Relaxed structures from a DFT study of an O vacancy holding one H in amorphous InGaZnO4 (cooled at 3 K/ps)

They can include metastable forms and reference structures, such as a clean host or a free molecule. Learned potentials proposed many of the starting structures, and made any amorphous part.

A periodic cell (24 Ga, 1 H, 24 In, 95 O and 24 Zn atoms, charge +1), relaxed in r2SCAN:
168
Lattice="12.8569 0 0 0 12.8569 0 0 0 12.8569" pbc="T T T"
In 8.088 3.018 0.224
Ga 9.583 7.421 0.191
O 9.797 9.207 0.223
Ga 2.554 1.187 0.263
Ga 2.576 6.03 0.274
Zn 2.451 11.137 0.282
O 1.192 12.665 0.386
Zn 10.31 0.034 0.544
O 6.455 4.514 0.741
O 6.703 9.343 0.744
Zn 12.728 6.947 0.803
In 5.615 0.599 1.009
Ga 4.716 4.018 1.025
O 10.922 6.416 0.989
O 7.983 6.89 1.045
O 3.844 7.103 0.961
O 0.127 8.841 1.129
Zn 4.275 8.988 1.05
O 4.165 2.186 1.247
Zn 0.344 3.631 1.165
Zn 7.576 10.999 1.405
O 1.165 5.501 1.461
In 11.133 10.181 1.537
O 7.2 1.769 1.677
O 1.524 2.09 1.736
O 9.362 4.005 1.715
O 9.346 11.649 1.768
O 11.342 0.79 2.049
O 2.856 10.202 1.975
Ga 6.828 8.153 2.229
O 6.067 11.86 2.239
Zn 10.487 2.464 2.317
In 0.448 0.216 2.377
In 7.762 5.228 2.431
Ga 10.805 5.306 2.493
O 3.922 4.595 2.568
O 11.897 3.812 2.693
O 5.084 8.821 2.833
In 1.271 9.227 2.891
O 0.061 11.07 2.914
In 3 2.683 3.129
In 4.224 6.752 3.09
O 6.339 6.557 3.179
In 4.483 10.963 3.195
Ga 1.234 5.818 3.286
O 8.103 8.969 3.282
Ga 7.425 2.159 3.422
O 2.218 7.342 3.4
Zn 9.62 12.63 3.422
O 10.906 9.436 3.478
O 9.486 6.047 3.579
O 3.408 12.683 3.659
O 9.208 1.747 3.756
O 12.34 6.151 3.835
O 7.122 3.898 3.928
Zn 9.764 7.997 3.867
O 1.644 4.222 4.164
O 0.874 0.766 4.443
O 6.364 1.205 4.554
Ga 7.686 10 4.702
Zn 12.6 4.099 4.808
O 8.411 11.705 4.792
O 11.019 12.508 4.826
O 0.614 8.976 4.931
In 11.982 10.587 4.876
O 5.878 10.668 4.883
Zn 6.182 5.289 4.976
O 3.747 2.623 5.051
O 4.303 5.925 5.099
Ga 12.221 0.877 5.447
Zn 9.56 2.584 5.415
In 2.379 12.443 5.411
Zn 3.074 4.401 5.511
O 11.638 2.622 5.615
Zn 9.465 5.866 5.605
O 3.118 10.345 5.579
Ga 5.414 2.277 5.715
In 12.471 7.194 5.78
O 10.401 7.561 5.756
In 6.663 12.387 5.882
O 7.546 6.23 6.137
O 8.039 9.125 6.27
Ga 4.773 10.01 6.289
O 0.009 5.24 6.448
O 5.23 8.272 6.364
Zn 9.688 12.164 6.417
O 5.863 3.878 6.522
O 9.494 4.152 6.492
Ga 1.684 9.496 6.489
O 0.687 11.153 6.49
Ga 4.096 6.748 6.759
O 10.943 10.67 6.831
O 9.513 1.324 6.993
O 2.505 7.727 6.954
Ga 6.906 7.763 7.014
Zn 9.896 9.017 7.043
O 5.866 1.081 7.079
O 2.835 0.422 7.212
H 12.757 8.278 7.248
O 12.264 0.541 7.307
O 3.115 4.991 7.384
In 7.692 4.578 7.54
O 5.374 11.177 7.538
O 8.042 11.945 7.511
In 11.172 2.496 7.771
O 5.545 6.314 7.954
Ga 12.314 11.576 7.99
Zn 1.294 1.101 8.095
Zn 4.669 3.855 8.1
In 1.128 4.862 8.127
In 7.869 1.06 8.336
In 4.485 0.336 8.543
O 0.357 2.808 8.496
O 1.991 9.679 8.527
O 7.284 8.409 8.729
O 7.384 2.993 8.798
Ga 2.17 7.857 8.8
O 10.196 8.371 8.847
In 7.041 10.677 8.909
O 8.631 5.723 8.995
O 3.915 2.342 9.054
O 0.771 6.771 9.18
O 0.991 12.392 9.285
Ga 8.725 7.468 9.452
Zn 11.783 7.477 9.46
O 6.358 12.81 9.575
O 10.506 2.994 9.687
Ga 2.191 11.065 9.716
O 11.595 11.212 9.654
Ga 5.207 6.409 9.751
O 3.617 7.43 9.848
O 5.141 4.578 10.043
O 3.756 11.913 10.078
O 8.848 0.587 10.212
O 1.625 4.471 10.168
O 11.516 5.675 10.24
Zn 9.808 4.769 10.283
Zn 6.789 3.54 10.505
O 5.777 10.05 10.529
O 8.476 10.346 10.518
In 0.334 2.725 10.706
In 3.431 3.458 10.742
Ga 10.205 1.613 10.876
In 10.452 9.988 10.947
Ga 0.306 5.587 11.042
Zn 4.426 8.685 11.007
Ga 7.239 0.446 11.126
O 11.971 1.127 11.072
O 11.851 8.477 11.142
O 5.962 7.21 11.245
O 8.713 7.413 11.343
In 12.801 12.118 11.265
O 1.435 10.547 11.384
O 2.161 1.995 11.532
O 8.261 4.458 11.518
Ga 4.878 11.463 11.532
In 7.312 9.062 11.665
O 6.591 2.048 11.791
Zn 0.601 8.916 11.995
O 1.231 6.867 12.08
O 12.761 4.097 12.217
Zn 7.131 5.957 12.243
O 3.942 9.981 12.314
O 6.52 12.125 12.345
O 3.532 4.563 12.536
O 9.641 1.673 12.625
O 11.302 11.39 12.556
O 3.888 12.675 12.847

A periodic cell (24 Ga, 1 H, 24 In, 95 O and 24 Zn atoms, charge +1), relaxed in HSE06:
168
Lattice="12.8569 0 0 0 12.8569 0 0 0 12.8569" pbc="T T T"
In 8.066 3.01 0.201
Ga 9.574 7.434 0.173
O 9.834 9.207 0.224
Ga 2.561 1.2 0.284
Ga 2.559 6.016 0.289
Zn 2.456 11.161 0.286
O 1.204 12.69 0.414
Zn 10.331 0.049 0.552
O 6.444 4.516 0.724
O 6.764 9.354 0.722
Zn 12.72 6.939 0.836
O 10.906 6.403 0.945
In 5.608 0.598 1.017
Ga 4.71 4.021 1.009
O 7.981 6.889 1.024
O 3.829 7.093 0.955
Zn 4.203 8.976 1.045
O 0.123 8.831 1.148
Zn 0.339 3.636 1.189
O 4.166 2.194 1.257
Zn 7.593 11.009 1.401
O 1.159 5.504 1.491
In 11.141 10.191 1.539
O 7.182 1.782 1.668
O 9.307 3.991 1.703
O 1.535 2.103 1.762
O 9.364 11.664 1.771
O 11.374 0.805 2.04
O 2.846 10.207 1.977
Ga 6.831 8.176 2.207
O 6.071 11.86 2.225
Zn 10.484 2.45 2.333
In 0.456 0.212 2.386
In 7.708 5.24 2.406
Ga 10.687 5.244 2.379
O 3.916 4.622 2.542
O 11.85 3.845 2.664
O 5.086 8.84 2.794
In 1.269 9.238 2.897
O 0.055 11.07 2.903
In 2.994 2.756 3.119
In 4.226 6.766 3.081
O 6.323 6.585 3.151
In 4.509 10.947 3.184
Ga 1.246 5.836 3.315
O 8.095 8.969 3.287
Ga 7.427 2.175 3.41
O 2.234 7.359 3.38
Zn 9.609 12.621 3.442
O 9.473 6.055 3.522
O 10.9 9.461 3.471
O 3.45 12.614 3.721
O 9.206 1.753 3.752
Zn 9.78 8.002 3.843
O 7.08 3.911 3.885
O 12.393 6.135 3.935
O 1.646 4.232 4.181
O 0.884 0.708 4.452
O 6.411 1.216 4.573
Ga 7.682 9.993 4.709
O 8.403 11.698 4.804
O 11.027 12.507 4.83
Zn 12.581 4.163 4.854
O 0.615 8.988 4.922
In 11.987 10.586 4.869
O 5.881 10.664 4.89
O 3.773 2.635 5.013
Zn 6.171 5.283 4.985
O 4.297 5.935 5.094
Ga 12.238 0.868 5.448
Zn 9.594 2.556 5.433
In 2.393 12.41 5.435
Zn 3.087 4.395 5.523
Zn 9.438 5.88 5.549
O 11.671 2.617 5.64
O 3.11 10.33 5.64
Ga 5.421 2.271 5.707
O 10.412 7.552 5.73
In 12.475 7.191 5.807
In 6.659 12.382 5.886
O 7.527 6.233 6.14
O 8.043 9.115 6.264
Ga 4.776 10.008 6.299
O 9.453 4.168 6.417
O 5.231 8.273 6.362
Zn 9.687 12.149 6.419
O 5.866 3.87 6.52
O 12.844 5.248 6.525
Ga 1.668 9.477 6.507
O 0.68 11.134 6.509
Ga 4.094 6.754 6.755
O 10.945 10.661 6.817
O 9.541 1.319 7.016
O 2.51 7.723 6.977
Ga 6.9 7.768 7.011
Zn 9.904 8.996 7.027
O 5.852 1.067 7.066
O 2.845 0.415 7.217
H 12.801 8.308 7.231
O 12.283 0.522 7.306
O 3.103 4.976 7.389
In 7.713 4.57 7.516
O 5.398 11.165 7.54
O 8.038 11.957 7.512
In 11.221 2.429 7.798
O 5.517 6.323 7.958
Ga 12.309 11.553 7.981
Zn 1.309 1.076 8.117
Zn 4.673 3.861 8.102
In 1.134 4.852 8.152
In 7.88 1.061 8.334
In 4.49 0.343 8.546
O 0.373 2.781 8.536
O 1.979 9.667 8.561
O 7.289 8.415 8.718
O 7.385 2.99 8.765
Ga 2.163 7.848 8.816
O 10.198 8.324 8.815
In 7.046 10.685 8.907
O 8.609 5.714 8.992
O 3.933 2.341 9.069
O 0.77 6.759 9.188
O 0.995 12.381 9.308
Ga 8.72 7.462 9.436
Zn 11.777 7.461 9.487
O 11.585 11.221 9.645
O 6.362 12.821 9.559
O 10.492 2.975 9.665
Ga 2.194 11.057 9.738
Ga 5.187 6.409 9.751
O 3.61 7.436 9.865
O 5.133 4.584 10.049
O 3.764 11.906 10.073
O 8.838 0.602 10.216
O 1.621 4.461 10.18
Zn 9.806 4.758 10.261
O 11.51 5.674 10.284
Zn 6.798 3.549 10.472
O 5.794 10.066 10.529
O 8.488 10.333 10.502
In 0.361 2.703 10.735
In 3.432 3.462 10.738
Ga 10.203 1.618 10.876
Zn 4.448 8.698 10.993
In 10.453 10.006 10.954
Ga 7.222 0.465 11.111
O 11.969 1.126 11.066
Ga 0.3 5.564 11.062
O 11.854 8.52 11.12
O 5.971 7.216 11.224
In 12.788 12.113 11.248
O 8.715 7.432 11.327
O 1.425 10.562 11.407
O 2.183 2.003 11.548
O 8.257 4.454 11.512
Ga 4.879 11.469 11.535
In 7.314 9.063 11.642
O 6.591 2.067 11.767
Zn 0.586 8.92 12.018
O 1.208 6.847 12.101
O 12.777 4.071 12.226
Zn 7.137 5.96 12.226
O 3.95 9.988 12.306
O 6.502 12.157 12.332
O 3.519 4.561 12.533
O 9.636 1.682 12.621
O 11.31 11.397 12.553
O 3.89 12.689 12.855

A periodic cell (24 Ga, 24 In, 96 O and 24 Zn atoms), relaxed in r2SCAN:
168
Lattice="12.8569 0 0 0 12.8569 0 0 0 12.8569" pbc="T T T"
Ga 9.568 7.374 0.139
O 3.867 12.633 0.12
Ga 2.558 1.16 0.233
In 8.055 2.999 0.208
Ga 2.56 6.027 0.158
O 9.791 9.155 0.242
Zn 2.414 11.108 0.318
O 1.163 12.667 0.353
Zn 10.244 0.013 0.548
O 6.444 4.494 0.714
O 6.667 9.292 0.674
O 10.894 6.303 0.877
Zn 12.693 6.901 0.869
Zn 4.295 8.963 0.949
Ga 4.692 4.019 1.004
O 7.967 6.855 1.003
O 3.751 7.106 0.953
In 5.593 0.559 1.112
O 0.12 8.778 1.097
O 4.192 2.191 1.224
Zn 0.327 3.544 1.168
O 1.179 5.407 1.349
Zn 7.569 10.927 1.337
In 11.126 10.161 1.5
O 7.203 1.745 1.691
O 1.548 2.071 1.678
O 9.349 3.976 1.715
O 9.31 11.621 1.773
O 11.316 0.786 2.005
O 2.822 10.185 2.014
Ga 6.799 8.126 2.174
In 0.411 0.218 2.329
Zn 10.458 2.443 2.309
O 6.088 11.774 2.251
In 7.744 5.212 2.402
Ga 10.82 5.288 2.466
O 3.898 4.569 2.559
O 11.892 3.764 2.755
O 5.05 8.794 2.767
O 12.838 11.025 2.756
In 1.228 9.164 2.851
In 3.041 2.548 3.109
O 6.314 6.543 3.141
In 4.189 6.742 3.058
Ga 1.247 5.707 3.163
O 8.057 8.963 3.235
In 4.463 10.93 3.185
Ga 7.437 2.174 3.436
O 12.34 6.284 3.448
O 2.157 7.278 3.407
O 10.873 9.347 3.41
Zn 9.572 12.621 3.417
O 9.477 6.039 3.538
O 3.511 12.847 3.461
O 9.208 1.73 3.766
Zn 9.688 7.97 3.829
O 7.053 3.904 3.89
O 1.647 4.156 4.095
O 0.917 1.001 4.295
O 6.375 1.201 4.561
Ga 7.645 9.977 4.676
In 11.888 10.564 4.736
Zn 12.728 3.715 4.79
O 8.413 11.665 4.8
O 10.999 12.5 4.792
O 0.494 8.893 4.946
O 5.865 10.674 4.873
Zn 6.152 5.309 4.963
O 3.74 2.593 5.07
O 4.271 5.953 5.082
In 2.499 12.637 5.222
Zn 9.726 2.461 5.443
In 12.493 7.038 5.441
O 3.171 10.445 5.435
Ga 12.428 0.559 5.505
Zn 3.071 4.407 5.457
Zn 9.448 5.84 5.553
Ga 5.428 2.277 5.724
O 11.763 2.366 5.731
O 10.498 7.491 5.731
O 0.74 11.493 5.651
In 6.675 12.37 5.894
O 7.534 6.206 6.128
O 0.057 5.188 6.243
O 8.077 9.029 6.185
O 9.461 4.109 6.339
O 5.255 8.294 6.262
Ga 1.598 9.761 6.251
Ga 4.737 10.016 6.293
Zn 9.724 12.092 6.42
O 5.847 3.893 6.513
Ga 4.023 6.845 6.724
O 10.985 10.581 6.764
O 2.56 8.008 6.871
O 9.565 1.226 7.028
Ga 6.87 7.734 7.002
Zn 9.898 8.954 6.99
O 5.89 1.08 7.082
O 2.858 0.294 7.178
O 3.029 5.054 7.314
O 12.335 0.248 7.389
In 7.736 4.51 7.473
O 5.387 11.187 7.518
O 8.066 11.892 7.51
In 11.3 2.166 7.851
O 5.448 6.395 7.933
O 0.69 9.806 7.855
Zn 4.59 3.939 8.034
Zn 1.335 0.936 8.119
In 1.054 4.949 8.091
Ga 12.318 11.211 8.098
In 7.91 1.013 8.35
In 4.496 0.357 8.547
O 0.431 2.707 8.467
O 0.659 6.96 8.722
Ga 2.074 8.121 8.676
O 7.302 8.405 8.693
O 7.467 2.962 8.775
O 10.201 8.33 8.788
O 8.663 5.688 8.92
In 7.03 10.672 8.918
O 3.846 2.378 8.953
O 2.977 9.651 9.175
Ga 8.734 7.432 9.405
O 1.033 12.36 9.427
Zn 11.796 7.477 9.457
O 6.389 12.811 9.553
O 10.546 2.923 9.66
Ga 5.068 6.413 9.748
O 11.488 11.203 9.735
O 3.414 7.224 9.868
Ga 2.291 11.139 9.89
O 5.133 4.554 9.963
O 1.515 4.507 10.143
O 8.853 0.553 10.247
Zn 9.811 4.705 10.192
O 11.538 5.627 10.157
O 3.776 12.174 10.249
Zn 6.783 3.537 10.443
O 5.708 10.067 10.486
Zn 4.111 8.895 10.611
O 8.395 10.276 10.556
In 0.364 2.636 10.653
In 3.4 3.491 10.663
Ga 10.202 1.598 10.903
In 10.369 9.949 11.004
Ga 7.22 0.449 11.132
O 11.958 1.092 11.08
O 11.786 8.436 11.146
Ga 0.169 5.44 11.17
O 5.987 7.109 11.189
O 8.727 7.385 11.29
In 12.752 12.071 11.299
O 2.196 2.013 11.513
O 8.285 4.412 11.473
O 1.375 10.522 11.473
In 7.146 8.918 11.558
Ga 4.881 11.471 11.589
O 6.585 2.066 11.746
O 1.136 6.801 12.024
Zn 0.567 8.849 11.956
O 12.66 3.932 12.22
Zn 7.136 5.891 12.18
O 3.901 9.979 12.266
O 6.504 12.148 12.374
O 3.554 4.572 12.469
O 9.618 1.667 12.64
O 11.229 11.376 12.565

A periodic cell (24 Ga, 1 H, 24 In, 95 O and 24 Zn atoms, net moment 1 μB), relaxed in r2SCAN:
168
Lattice="12.8569 0 0 0 12.8569 0 0 0 12.8569" pbc="T T T"
O 3.817 12.653 0.041
Ga 2.513 1.199 0.217
In 8.04 2.907 0.236
Ga 9.646 7.386 0.233
O 9.807 9.174 0.263
Zn 2.401 11.14 0.378
O 1.136 12.703 0.383
Zn 10.209 0.011 0.587
O 6.475 4.456 0.695
O 6.655 9.254 0.711
Zn 0.011 6.886 0.849
Ga 4.693 4.068 0.938
O 3.864 7.116 0.875
O 10.991 6.389 1.035
Zn 4.346 8.987 0.971
In 5.486 0.516 1.144
O 4.136 2.226 1.141
O 8.039 6.839 1.054
O 0.106 8.79 1.116
Zn 0.314 3.677 1.158
Zn 7.518 10.943 1.345
O 1.054 5.429 1.506
In 11.132 10.174 1.516
O 1.479 2.141 1.624
O 7.148 1.633 1.688
O 9.267 3.872 1.678
O 9.267 11.617 1.796
O 11.274 0.824 2.038
O 2.809 10.146 2.012
Ga 6.803 8.082 2.21
O 5.99 11.708 2.248
In 0.385 0.28 2.341
Zn 10.469 2.516 2.358
In 7.808 5.17 2.415
O 3.989 4.564 2.56
Ga 11.02 5.476 2.68
O 5.054 8.749 2.815
O 12.807 11.072 2.75
O 11.863 3.83 2.858
In 1.203 9.174 2.877
In 2.975 2.699 2.992
In 4.177 6.711 3.022
O 6.319 6.479 3.131
In 4.389 10.88 3.248
Ga 1.233 5.789 3.269
O 8.074 8.889 3.279
O 3.429 12.823 3.292
Ga 7.44 2.128 3.4
O 10.861 9.369 3.428
Zn 9.575 12.645 3.411
O 2.201 7.334 3.453
O 9.499 6.019 3.602
O 9.2 1.728 3.795
O 12.37 6.324 3.81
O 7.059 3.849 3.875
Zn 9.73 7.962 3.89
O 1.702 4.194 4.138
O 0.885 1.196 4.263
O 6.4 1.108 4.52
Ga 7.674 9.933 4.688
In 11.85 10.624 4.718
Zn 12.748 3.795 4.838
O 8.438 11.624 4.8
O 10.995 12.554 4.811
Zn 6.175 5.273 4.919
O 5.891 10.588 4.894
O 3.729 2.373 4.962
O 0.505 9.029 4.999
In 2.597 0.167 5.124
O 4.294 5.88 5.132
O 3.257 10.495 5.296
Zn 3.183 4.25 5.426
Ga 12.434 0.637 5.486
Zn 9.684 2.503 5.454
O 0.779 11.736 5.481
Ga 5.46 2.21 5.643
Zn 9.44 5.874 5.623
O 11.737 2.425 5.736
In 12.49 7.138 5.838
O 10.434 7.546 5.801
In 6.685 12.307 5.878
Ga 1.585 10.182 6.089
O 7.486 6.22 6.153
O 7.979 9.047 6.265
Ga 4.734 9.951 6.27
O 5.913 3.797 6.436
O 9.469 4.135 6.404
O 0.129 5.155 6.374
Zn 9.701 12.154 6.413
O 5.058 8.195 6.528
O 10.97 10.636 6.785
Ga 4.124 6.459 6.919
O 5.837 1.005 7.039
Zn 9.837 9.009 7.047
O 9.536 1.265 7.051
Ga 6.808 7.725 7.069
O 2.813 0.221 7.158
O 3.315 4.501 7.326
O 12.303 0.34 7.39
In 7.722 4.544 7.504
O 5.339 11.108 7.539
O 8.043 11.872 7.512
O 2.469 6.888 7.566
H 0.594 10.462 7.716
In 11.3 2.285 7.822
O 12.841 7.868 7.837
In 1.368 4.859 7.993
Ga 1.705 8.459 8.016
Zn 4.894 3.532 8.137
O 5.569 6.255 8.111
Zn 1.349 0.928 8.162
Ga 12.157 11.432 8.163
In 7.852 1.001 8.33
In 4.486 0.184 8.513
O 0.486 2.694 8.482
O 7.263 2.944 8.706
O 7.253 8.387 8.754
O 8.733 5.697 8.931
O 10.062 8.478 8.88
In 7.011 10.622 8.943
O 3.929 2.148 9.083
O 2.567 9.407 9.304
Zn 11.715 7.586 9.39
Ga 8.69 7.427 9.472
O 0.995 12.348 9.459
O 6.374 12.724 9.563
O 10.579 2.966 9.662
O 11.393 11.296 9.794
Ga 5.211 6.249 9.93
O 5.2 4.396 10.033
O 11.703 5.725 10.021
Ga 2.193 11.076 9.971
O 1.605 4.611 10.076
O 8.817 0.59 10.193
Zn 9.939 4.774 10.193
O 3.759 11.97 10.179
Zn 6.897 3.478 10.496
O 5.647 9.942 10.489
In 0.314 2.703 10.623
O 3.638 6.98 10.607
Zn 4.002 8.867 10.589
O 8.332 10.308 10.635
In 3.43 3.396 10.668
Ga 10.177 1.605 10.874
In 10.324 9.938 11.024
Ga 7.215 0.38 11.14
O 11.94 1.137 11.07
Ga 0.261 5.501 11.144
O 11.827 8.499 11.081
O 6.291 6.969 11.199
O 8.887 7.387 11.344
In 12.716 12.132 11.378
O 2.116 2.019 11.485
O 8.423 4.319 11.462
In 7.155 8.87 11.603
O 1.317 10.579 11.562
Ga 4.859 11.402 11.589
O 6.601 2.003 11.746
O 1.214 6.862 11.992
Zn 0.56 8.873 11.984
O 12.657 4.022 12.165
Zn 7.361 5.797 12.247
Ga 3.054 6.376 12.299
O 3.84 9.963 12.276
O 3.569 4.591 12.403
O 6.462 12.091 12.382
O 9.579 1.588 12.595
O 11.2 11.389 12.592

A periodic cell (24 Ga, 1 H, 24 In, 95 O and 24 Zn atoms, net moment 1 μB), relaxed in HSE06:
168
Lattice="12.8569 0 0 0 12.8569 0 0 0 12.8569" pbc="T T T"
O 3.818 12.674 0.049
Ga 2.516 1.212 0.236
In 8.023 2.901 0.227
Ga 9.647 7.386 0.233
O 9.844 9.167 0.262
Zn 2.411 11.162 0.386
O 1.14 12.723 0.4
Zn 10.22 0.02 0.594
O 6.47 4.46 0.689
O 6.683 9.248 0.7
Zn 0.011 6.885 0.838
Ga 4.696 4.07 0.932
O 3.854 7.122 0.868
O 10.992 6.39 1.041
O 8.046 6.838 1.05
Zn 4.328 8.99 0.967
O 0.113 8.787 1.123
In 5.476 0.508 1.162
O 4.136 2.233 1.166
Zn 0.306 3.678 1.166
Zn 7.523 10.944 1.35
O 1.03 5.428 1.524
In 11.138 10.181 1.516
O 1.487 2.149 1.646
O 7.12 1.642 1.688
O 9.221 3.847 1.674
O 9.276 11.623 1.799
O 11.285 0.853 2.025
O 2.812 10.146 2.017
Ga 6.808 8.087 2.202
O 5.98 11.693 2.234
In 0.37 0.283 2.337
Zn 10.455 2.532 2.376
In 7.804 5.175 2.401
O 3.976 4.592 2.538
Ga 11.038 5.506 2.696
O 12.811 11.072 2.745
O 5.059 8.753 2.802
O 11.842 3.848 2.873
In 1.21 9.177 2.869
In 2.972 2.753 2.986
In 4.182 6.724 3.009
O 6.315 6.485 3.108
Ga 1.237 5.799 3.276
O 8.059 8.898 3.287
In 4.4 10.861 3.257
O 3.472 12.771 3.348
Ga 7.442 2.145 3.391
O 2.208 7.34 3.43
O 10.856 9.391 3.424
Zn 9.558 12.643 3.423
O 9.498 6.034 3.58
O 9.195 1.731 3.8
O 12.38 6.325 3.835
O 7.046 3.863 3.854
Zn 9.725 7.981 3.887
O 1.697 4.208 4.148
O 0.879 1.153 4.262
O 6.431 1.123 4.533
Ga 7.659 9.934 4.698
In 11.859 10.623 4.709
O 8.424 11.622 4.81
O 10.998 12.542 4.807
O 3.745 2.394 4.923
Zn 12.737 3.816 4.861
Zn 6.173 5.276 4.916
O 5.887 10.599 4.909
O 0.502 9.019 4.983
In 2.583 0.144 5.125
O 4.295 5.897 5.129
O 3.256 10.463 5.315
Zn 3.201 4.258 5.42
Ga 12.428 0.625 5.487
Zn 9.699 2.482 5.475
O 0.776 11.713 5.493
Ga 5.458 2.209 5.633
Zn 9.412 5.881 5.595
O 11.754 2.415 5.764
O 10.438 7.537 5.787
In 12.482 7.14 5.853
In 6.68 12.315 5.88
Ga 1.582 10.158 6.074
O 7.471 6.217 6.163
O 7.978 9.032 6.254
Ga 4.735 9.957 6.286
O 5.908 3.792 6.434
O 9.438 4.139 6.362
O 0.132 5.167 6.397
Zn 9.691 12.137 6.411
O 5.06 8.203 6.532
O 10.967 10.625 6.774
Ga 4.12 6.477 6.914
O 5.822 0.999 7.026
Zn 9.833 8.99 7.041
O 2.823 0.246 7.145
O 9.551 1.248 7.066
Ga 6.802 7.725 7.072
O 3.301 4.502 7.317
O 12.31 0.313 7.389
In 7.73 4.533 7.489
O 8.025 11.875 7.512
O 2.473 6.891 7.581
O 5.341 11.105 7.553
H 0.604 10.453 7.743
In 11.321 2.231 7.846
O 12.843 7.868 7.836
In 1.377 4.859 7.993
Ga 1.7 8.449 8.042
Zn 4.882 3.543 8.13
O 5.548 6.27 8.111
Ga 12.142 11.402 8.15
Zn 1.352 0.904 8.17
In 7.86 0.994 8.331
In 4.489 0.192 8.511
O 0.481 2.667 8.513
O 7.281 2.935 8.685
O 7.255 8.394 8.745
O 8.708 5.687 8.932
O 10.052 8.44 8.862
In 7.008 10.628 8.951
O 3.94 2.15 9.091
O 2.557 9.417 9.314
Zn 11.702 7.572 9.39
Ga 8.674 7.418 9.475
O 1.009 12.358 9.493
O 10.558 2.941 9.644
O 6.375 12.731 9.555
O 11.396 11.292 9.79
Ga 5.212 6.25 9.928
O 5.198 4.4 10.024
O 11.704 5.718 10.036
Ga 2.198 11.083 9.993
O 1.611 4.604 10.06
O 8.809 0.586 10.188
Zn 9.935 4.758 10.175
O 3.773 11.965 10.171
Zn 6.906 3.482 10.471
O 5.662 9.947 10.496
In 0.336 2.671 10.64
O 3.658 6.993 10.622
Zn 4.006 8.884 10.587
O 8.345 10.282 10.623
In 3.437 3.399 10.662
Ga 10.169 1.598 10.872
In 10.33 9.943 11.03
Ga 7.205 0.398 11.132
O 11.933 1.133 11.077
Ga 0.27 5.478 11.134
O 11.839 8.529 11.055
O 6.317 6.969 11.172
O 8.894 7.394 11.345
In 12.709 12.128 11.369
O 2.136 2.038 11.505
O 8.419 4.313 11.46
In 7.159 8.866 11.596
O 1.317 10.593 11.579
Ga 4.868 11.411 11.586
O 6.602 2.019 11.728
O 1.211 6.841 11.988
Zn 0.551 8.882 11.991
O 12.68 4.001 12.155
Zn 7.368 5.797 12.243
Ga 3.056 6.374 12.294
O 3.849 9.983 12.274
O 3.582 4.593 12.389
O 6.452 12.115 12.372
O 9.548 1.573 12.58
O 11.209 11.391 12.594
